Relaxed structures from a DFT study of interstitial C at the 1/2⟨111⟩ edge dislocation in W (Im-3m)

They can include metastable forms and reference structures, such as a clean host or a free molecule. Learned potentials proposed many of the starting structures, and made any amorphous part.

The defect in the dipole's cell (CW609), relaxed in PBEsol with the first 423 atoms held:
610
Lattice="39.8148 0 0 0.4843 31.2347 -2.5757 0 0 7.7272" pbc="T T T"
W 19.298 15.622 -1.289
W 0.711 15.689 -1.291
W 3.355 15.82 -1.294
W 16.659 15.759 -1.286
W 6.01 15.929 -1.294
W 14.012 15.882 -1.284
W 8.679 15.984 -1.291
W 11.351 15.967 -1.287
W 0.592 20.234 -1.29
W 3.272 20.339 -1.292
W 16.762 20.297 -1.286
W 5.967 20.417 -1.292
W 11.377 20.444 -1.288
W 14.076 20.389 -1.286
W 8.672 20.455 -1.29
W 0.388 24.712 -1.285
W 3.152 24.807 -1.289
W 16.925 24.777 -1.291
W 5.909 24.88 -1.291
W 8.663 24.918 -1.29
W 11.415 24.911 -1.289
W 14.168 24.861 -1.289
W 40.011 29.091 -1.287
W 3.028 29.21 -1.289
W 17.08 29.177 -1.29
W 5.849 29.31 -1.29
W 14.257 29.289 -1.29
W 8.653 29.368 -1.291
W 11.45 29.361 -1.29
W 5.374 9.097 -0.057
W 7.901 9.272 -0.063
W 0.574 0.068 -0.001
W 17.627 0.074 -0.002
W 3.426 0.197 -0.001
W 14.772 0.211 -0.003
W 6.273 0.311 -0.003
W 11.928 0.324 0
W 9.102 0.365 -0.002
W 26.237 4.12 -0.001
W 29.012 4.095 0
W 31.789 4.123 0.001
W 23.455 4.192 0
W 34.573 4.195 0
W 20.657 4.295 0.002
W 37.372 4.295 -0.003
W 0.37 4.408 -0.006
W 17.84 4.415 0.005
W 3.21 4.536 -0.01
W 14.991 4.553 0.006
W 6.105 4.687 -0.01
W 12.079 4.715 -0.001
W 9.093 4.819 0
W 23.569 8.638 -0.002
W 26.292 8.576 -0.002
W 29.019 8.553 -0.001
W 31.748 8.574 0.001
W 34.474 8.634 0.002
W 20.855 8.729 0.001
W 37.193 8.722 -0.002
W 18.154 8.838 0.008
W 39.901 8.827 -0.008
W 2.76 8.949 -0.023
W 15.489 8.968 0.026
W 10.375 9.293 0.041
W 31.713 13.048 0.002
W 23.664 13.137 -0.005
W 34.39 13.124 0.003
W 37.052 13.234 0.002
W 21.007 13.252 -0.003
W 18.364 13.384 -0.001
W 39.701 13.363 0
W 2.523 13.502 -0.004
W 15.731 13.528 0.002
W 5.157 13.643 -0.005
W 7.801 13.742 -0.004
W 13.098 13.666 0.002
W 10.452 13.753 0
W 39.592 17.923 -0.003
W 2.43 18.047 -0.005
W 5.097 18.148 -0.005
W 15.82 18.071 0.002
W 7.779 18.21 -0.003
W 10.468 18.217 0
W 13.151 18.166 0.002
W 39.41 22.452 0.003
W 2.308 22.552 -0.002
W 5.031 22.632 -0.004
W 15.933 22.578 -0.001
W 7.758 22.681 -0.003
W 10.486 22.687 -0.001
W 13.212 22.651 0
W 39.164 26.873 0.003
W 2.158 26.983 0
W 16.072 27.02 -0.002
W 4.952 27.076 -0.002
W 7.733 27.134 -0.003
W 10.508 27.145 -0.002
W 13.285 27.104 -0.001
W 36.119 31.087 -0.002
W 38.972 31.217 -0.001
W 12.895 9.13 0.063
W 7.845 6.914 1.249
W 22.458 2.027 1.288
W 33.685 1.962 1.288
W 36.509 2.071 1.286
W 19.623 2.152 1.289
W 39.346 2.193 1.285
W 2.385 2.325 1.284
W 16.77 2.29 1.288
W 13.895 2.44 1.286
W 5.261 2.468 1.286
W 8.141 2.579 1.282
W 11.014 2.568 1.288
W 28.098 6.325 1.287
W 30.85 6.332 1.288
W 22.591 6.436 1.289
W 25.346 6.362 1.287
W 33.605 6.383 1.288
W 19.829 6.534 1.292
W 36.365 6.465 1.286
W 17.058 6.646 1.3
W 39.13 6.564 1.281
W 2.091 6.674 1.271
W 4.908 6.789 1.259
W 14.248 6.765 1.31
W 11.331 6.902 1.325
W 25.418 10.831 1.284
W 28.12 10.79 1.286
W 30.826 10.796 1.288
W 33.528 10.847 1.29
W 22.728 10.913 1.284
W 36.219 10.936 1.29
W 20.054 11.022 1.287
W 38.894 11.047 1.287
W 17.401 11.149 1.293
W 1.731 11.175 1.279
W 4.355 11.326 1.27
W 14.775 11.3 1.302
W 6.958 11.479 1.267
W 9.565 11.543 1.288
W 12.173 11.461 1.306
W 36.124 15.464 1.291
W 20.178 15.576 1.285
W 38.766 15.598 1.287
W 1.592 15.734 1.284
W 17.539 15.714 1.289
W 14.896 15.844 1.292
W 4.239 15.86 1.281
W 12.24 15.945 1.29
W 6.899 15.955 1.283
W 9.57 15.986 1.287
W 38.631 20.154 1.289
W 1.483 20.271 1.284
W 4.169 20.369 1.283
W 6.868 20.435 1.285
W 12.278 20.431 1.289
W 14.973 20.361 1.29
W 9.574 20.457 1.287
W 1.309 24.746 1.289
W 4.072 24.835 1.286
W 15.086 24.836 1.286
W 6.828 24.898 1.285
W 9.58 24.921 1.286
W 12.332 24.899 1.287
W 38.115 29.006 1.289
W 1.141 29.131 1.288
W 18.025 29.135 1.285
W 3.97 29.246 1.286
W 6.786 29.336 1.285
W 12.383 29.343 1.285
W 15.196 29.255 1.286
W 9.586 29.374 1.285
W 3.644 8.994 2.544
W 6.228 9.16 2.504
W 8.746 9.3 2.54
W 18.579 0.028 2.575
W 1.525 0.112 2.575
W 4.377 0.238 2.574
W 15.724 0.166 2.573
W 7.218 0.338 2.571
W 12.874 0.291 2.574
W 10.042 0.362 2.574
W 27.163 4.106 2.575
W 29.937 4.099 2.576
W 32.716 4.143 2.576
W 24.384 4.164 2.575
W 35.505 4.226 2.575
W 21.591 4.258 2.577
W 38.308 4.331 2.572
W 1.313 4.449 2.568
W 18.781 4.373 2.579
W 15.946 4.505 2.583
W 4.167 4.583 2.566
W 7.089 4.737 2.574
W 13.058 4.661 2.581
W 10.076 4.81 2.566
W 24.476 8.614 2.573
W 27.2 8.563 2.574
W 29.928 8.555 2.576
W 32.656 8.59 2.577
W 21.758 8.696 2.575
W 35.381 8.661 2.577
W 19.052 8.8 2.581
W 38.098 8.755 2.572
W 0.982 8.865 2.564
W 16.375 8.921 2.593
W 13.754 9.07 2.625
W 11.222 9.255 2.642
W 32.607 13.068 2.578
W 21.891 13.211 2.572
W 35.28 13.158 2.579
W 19.244 13.339 2.574
W 37.936 13.276 2.577
W 0.766 13.408 2.574
W 16.608 13.479 2.577
W 3.401 13.55 2.571
W 13.976 13.623 2.578
W 6.037 13.683 2.571
W 11.336 13.732 2.577
W 8.685 13.758 2.573
W 37.831 17.834 2.575
W 0.66 17.966 2.572
W 16.705 18.033 2.577
W 3.317 18.084 2.57
W 14.043 18.138 2.578
W 5.99 18.174 2.571
W 8.675 18.219 2.573
W 11.364 18.205 2.576
W 0.498 22.487 2.577
W 16.838 22.548 2.574
W 3.215 22.581 2.572
W 14.12 22.63 2.576
W 5.939 22.653 2.572
W 8.667 22.688 2.573
W 11.395 22.68 2.575
W 40.102 26.911 2.577
W 3.09 27.016 2.574
W 17.005 26.986 2.572
W 5.88 27.1 2.573
W 8.658 27.144 2.573
W 11.433 27.137 2.574
W 14.212 27.08 2.574
W 37.07 31.13 2.574
W 20.015 31.216 2.575
W 3.022 6.712 3.841
W 5.87 6.835 3.829
W 5.223 11.382 3.842
W 7.826 11.514 3.846
W 34.625 1.996 3.863
W 20.57 2.109 3.864
W 37.454 2.111 3.861
W 0.48 2.236 3.86
W 17.724 2.243 3.864
W 3.342 2.372 3.86
W 14.856 2.39 3.862
W 6.223 2.512 3.862
W 11.973 2.532 3.86
W 9.099 2.584 3.859
W 26.263 6.345 3.862
W 29.015 6.322 3.863
W 31.768 6.345 3.864
W 23.51 6.408 3.863
W 34.524 6.407 3.863
W 20.75 6.499 3.866
W 37.286 6.497 3.86
W 0.238 6.599 3.854
W 17.984 6.607 3.872
W 15.193 6.724 3.884
W 8.96 6.919 3.85
W 12.319 6.864 3.899
W 26.318 10.813 3.861
W 29.022 10.786 3.862
W 31.728 10.808 3.864
W 23.624 10.882 3.859
W 34.427 10.874 3.866
W 20.943 10.983 3.861
W 37.113 10.971 3.865
W 18.283 11.105 3.866
W 39.78 11.088 3.86
W 2.609 11.222 3.852
W 15.648 11.246 3.874
W 13.041 11.413 3.883
W 10.437 11.53 3.874
W 37.005 15.508 3.865
W 39.646 15.643 3.862
W 18.419 15.668 3.863
W 2.473 15.778 3.858
W 15.778 15.802 3.867
W 5.124 15.897 3.857
W 13.127 15.916 3.867
W 7.788 15.974 3.86
W 10.46 15.981 3.864
W 39.518 20.195 3.863
W 2.377 20.306 3.859
W 15.868 20.331 3.865
W 5.068 20.395 3.859
W 7.77 20.447 3.861
W 13.178 20.412 3.865
W 10.476 20.453 3.863
W 39.28 24.678 3.868
W 2.231 24.778 3.863
W 16.005 24.808 3.861
W 4.99 24.859 3.861
W 7.746 24.911 3.861
W 10.498 24.919 3.862
W 13.25 24.882 3.862
W 39.063 29.049 3.864
W 2.086 29.171 3.863
W 16.137 29.217 3.861
W 4.91 29.28 3.861
W 13.319 29.319 3.861
W 7.72 29.356 3.861
W 10.518 29.371 3.861
W 16.676 0.12 5.149
W 5.325 0.277 5.149
W 13.822 0.253 5.149
W 8.161 0.356 5.148
W 36.438 4.259 5.149
W 39.246 4.369 5.146
W 2.259 4.491 5.142
W 5.133 4.634 5.141
W 11.078 4.768 5.137
W 25.384 8.593 5.149
W 39.001 8.79 5.146
W 1.873 8.905 5.135
W 4.513 9.043 5.108
W 7.064 9.223 5.073
W 22.777 13.173 5.147
W 20.125 13.295 5.148
W 1.645 13.455 5.149
W 4.278 13.598 5.146
W 6.918 13.717 5.147
W 38.711 17.879 5.149
W 1.544 18.008 5.147
W 4.206 18.118 5.146
W 6.884 18.195 5.147
W 4.122 22.608 5.147
W 6.848 22.669 5.148
W 6.806 27.119 5.148
W 9.583 27.148 5.149
W 15.141 27.052 5.149
W 39.438 0.025 5.15
W 2.475 0.155 5.151
W 10.984 0.347 5.151
W 25.311 4.14 5.151
W 28.088 4.098 5.151
W 30.863 4.108 5.152
W 22.524 4.224 5.152
W 33.644 4.167 5.151
W 19.72 4.334 5.154
W 16.896 4.459 5.158
W 14.028 4.606 5.156
W 8.095 4.783 5.159
W 28.11 8.556 5.15
W 30.838 8.562 5.152
W 33.565 8.611 5.153
W 22.663 8.666 5.15
W 36.287 8.69 5.151
W 19.952 8.763 5.154
W 17.263 8.878 5.163
W 14.616 9.017 5.187
W 12.057 9.2 5.225
W 9.556 9.3 5.156
W 33.499 13.094 5.154
W 36.167 13.195 5.154
W 38.819 13.319 5.152
W 17.486 13.431 5.151
W 14.854 13.577 5.154
W 12.218 13.703 5.154
W 9.568 13.762 5.15
W 17.589 17.992 5.153
W 14.932 18.106 5.154
W 9.572 18.221 5.15
W 12.259 18.189 5.153
W 1.403 22.52 5.151
W 15.027 22.606 5.151
W 9.577 22.69 5.15
W 12.304 22.668 5.151
W 1.223 26.947 5.152
W 4.022 27.047 5.15
W 12.358 27.123 5.15
W 38.021 31.173 5.15
W 32.746 1.932 6.439
W 35.567 2.032 6.438
W 21.515 2.067 6.44
W 18.675 2.197 6.44
W 38.399 2.151 6.436
W 1.431 2.28 6.436
W 15.814 2.339 6.439
W 4.301 2.42 6.437
W 12.933 2.49 6.436
W 7.182 2.55 6.436
W 10.057 2.582 6.439
W 27.181 6.332 6.438
W 29.933 6.325 6.439
W 24.428 6.383 6.439
W 32.686 6.362 6.44
W 35.444 6.435 6.438
W 21.671 6.467 6.441
W 38.208 6.53 6.435
W 1.163 6.636 6.426
W 18.907 6.569 6.446
W 3.961 6.749 6.413
W 6.849 6.882 6.393
W 27.219 10.799 6.437
W 29.924 10.788 6.439
W 32.629 10.825 6.441
W 21.835 10.947 6.436
W 24.52 10.855 6.435
W 35.324 10.903 6.442
W 38.005 11.008 6.439
W 0.849 11.131 6.433
W 19.167 11.063 6.44
W 16.523 11.196 6.447
W 3.483 11.273 6.424
W 6.089 11.435 6.417
W 8.694 11.537 6.429
W 37.886 15.553 6.44
W 16.128 6.685 6.456
W 13.293 6.811 6.466
W 10.273 6.922 6.451
W 13.906 11.357 6.457
W 11.304 11.501 6.455
W 27.301 19.721 -1.326
W 29.921 19.661 -1.3
W 32.522 19.796 -1.269
W 24.687 19.883 -1.324
W 22.071 20.049 -1.305
W 35.121 19.966 -1.275
W 37.751 20.11 -1.284
W 19.428 20.181 -1.293
W 25.259 24.439 -1.323
W 34.638 24.494 -1.258
W 22.452 24.563 -1.311
W 37.434 24.606 -1.276
W 19.682 24.675 -1.299
W 28.533 28.664 -1.281
W 31.412 28.694 -1.278
W 25.65 28.769 -1.278
W 34.296 28.824 -1.282
W 22.772 28.912 -1.286
W 19.915 29.05 -1.29
W 37.165 28.963 -1.285
W 28.194 24.311 -1.25
W 31.763 24.361 -1.231
W 26.51 22.002 -0.126
W 29.024 13.019 -0.003
W 26.337 13.053 -0.005
W 26.378 17.537 -0.012
W 29.031 17.466 -0.008
W 31.687 17.512 0
W 34.323 17.64 0.003
W 23.743 17.669 -0.012
W 21.111 17.813 -0.006
W 36.954 17.786 0.001
W 18.472 17.948 0
W 29.069 21.836 -0.032
W 23.962 22.23 -0.05
W 34.096 22.196 0.044
W 36.728 22.336 0.015
W 21.325 22.365 -0.019
W 18.641 22.479 -0.006
W 27.497 26.535 0.028
W 30.494 26.45 0.003
W 33.464 26.613 0.018
W 24.548 26.652 -0.003
W 21.69 26.79 -0.009
W 36.339 26.752 0.011
W 18.871 26.911 -0.005
W 27.61 30.902 0.004
W 30.433 30.886 0.008
W 24.769 30.998 0.005
W 33.268 30.966 0.004
W 21.916 31.127 0.001
W 31.551 22.017 0.079
C 27.94 23.381 0.731
W 26.212 24.402 1.246
W 25.276 1.927 1.29
W 28.079 1.875 1.291
W 30.875 1.888 1.29
W 25.467 15.326 1.277
W 28.134 15.257 1.281
W 30.809 15.263 1.287
W 33.476 15.341 1.291
W 22.818 15.442 1.279
W 28.164 19.696 1.27
W 30.781 19.709 1.294
W 25.56 19.836 1.256
W 33.382 19.857 1.306
W 22.948 19.999 1.267
W 35.993 20.018 1.298
W 20.313 20.139 1.28
W 17.653 20.26 1.288
W 29.766 24.285 1.345
W 32.74 24.41 1.332
W 23.379 24.527 1.266
W 35.578 24.532 1.311
W 20.602 24.638 1.274
W 38.358 24.643 1.297
W 17.843 24.744 1.283
W 26.614 28.727 1.301
W 29.499 28.661 1.305
W 32.37 28.73 1.296
W 23.728 28.867 1.292
W 35.253 28.872 1.292
W 20.865 29.004 1.286
W 27.412 22.037 2.474
W 24.854 22.18 2.506
W 27.231 13.036 2.571
W 29.921 13.021 2.574
W 24.553 13.105 2.57
W 27.259 17.503 2.565
W 29.916 17.474 2.569
W 24.62 17.623 2.564
W 32.566 17.553 2.576
W 35.199 17.689 2.579
W 21.989 17.765 2.567
W 19.353 17.905 2.574
W 29.897 21.892 2.642
W 32.386 22.079 2.645
W 34.962 22.249 2.609
W 22.219 22.326 2.55
W 19.542 22.443 2.567
W 37.617 22.377 2.587
W 28.514 26.43 2.605
W 31.515 26.513 2.598
W 25.52 26.618 2.586
W 22.636 26.749 2.568
W 34.43 26.662 2.591
W 37.283 26.794 2.584
W 19.809 26.873 2.569
W 28.552 30.883 2.581
W 31.377 30.904 2.585
W 25.718 30.96 2.581
W 34.218 31.004 2.578
W 22.867 31.083 2.578
W 29.034 19.686 3.85
W 26.43 19.794 3.828
W 23.822 19.948 3.838
W 24.331 24.487 3.828
W 21.529 24.602 3.846
W 26.211 1.904 3.866
W 29.01 1.869 3.867
W 31.809 1.907 3.865
W 23.398 1.992 3.865
W 29.027 15.249 3.858
W 26.355 15.296 3.852
W 31.7 15.282 3.863
W 23.7 15.4 3.853
W 34.36 15.379 3.867
W 21.057 15.531 3.859
W 31.651 19.75 3.878
W 34.248 19.914 3.879
W 21.195 20.095 3.851
W 36.87 20.066 3.87
W 18.542 20.222 3.861
W 30.77 24.317 3.935
W 27.223 24.375 3.879
W 33.691 24.455 3.898
W 36.508 24.569 3.883
W 18.763 24.711 3.856
W 27.577 28.683 3.874
W 30.451 28.661 3.881
W 24.688 28.819 3.872
W 33.335 28.778 3.872
W 36.21 28.918 3.867
W 21.818 28.96 3.863
W 18.968 29.093 3.861
W 28.126 13.024 5.147
W 25.444 13.076 5.146
W 28.143 17.479 5.137
W 30.8 17.486 5.144
W 25.497 17.575 5.136
W 22.865 17.717 5.139
W 20.232 17.86 5.148
W 28.225 21.957 5.097
W 25.701 22.116 5.065
W 23.102 22.28 5.112
W 20.438 22.406 5.137
W 17.74 22.514 5.148
W 23.589 26.702 5.144
W 20.748 26.832 5.144
W 17.936 26.95 5.147
W 30.817 13.029 5.152
W 33.445 17.593 5.153
W 36.076 17.738 5.153
W 30.708 21.948 5.226
W 33.231 22.143 5.21
W 35.841 22.293 5.174
W 38.513 22.415 5.158
W 29.494 26.414 5.171
W 26.493 26.548 5.163
W 32.492 26.56 5.173
W 35.386 26.708 5.165
W 38.226 26.835 5.157
W 26.666 30.927 5.156
W 29.493 30.88 5.158
W 32.322 30.931 5.158
W 23.818 31.04 5.155
W 35.169 31.046 5.152
W 20.965 31.172 5.152
W 27.145 1.885 6.443
W 29.942 1.875 6.442
W 24.337 1.959 6.441
W 29.918 15.25 6.435
W 27.244 15.273 6.43
W 32.588 15.309 6.441
W 24.583 15.361 6.429
W 35.243 15.42 6.443
W 21.937 15.486 6.433
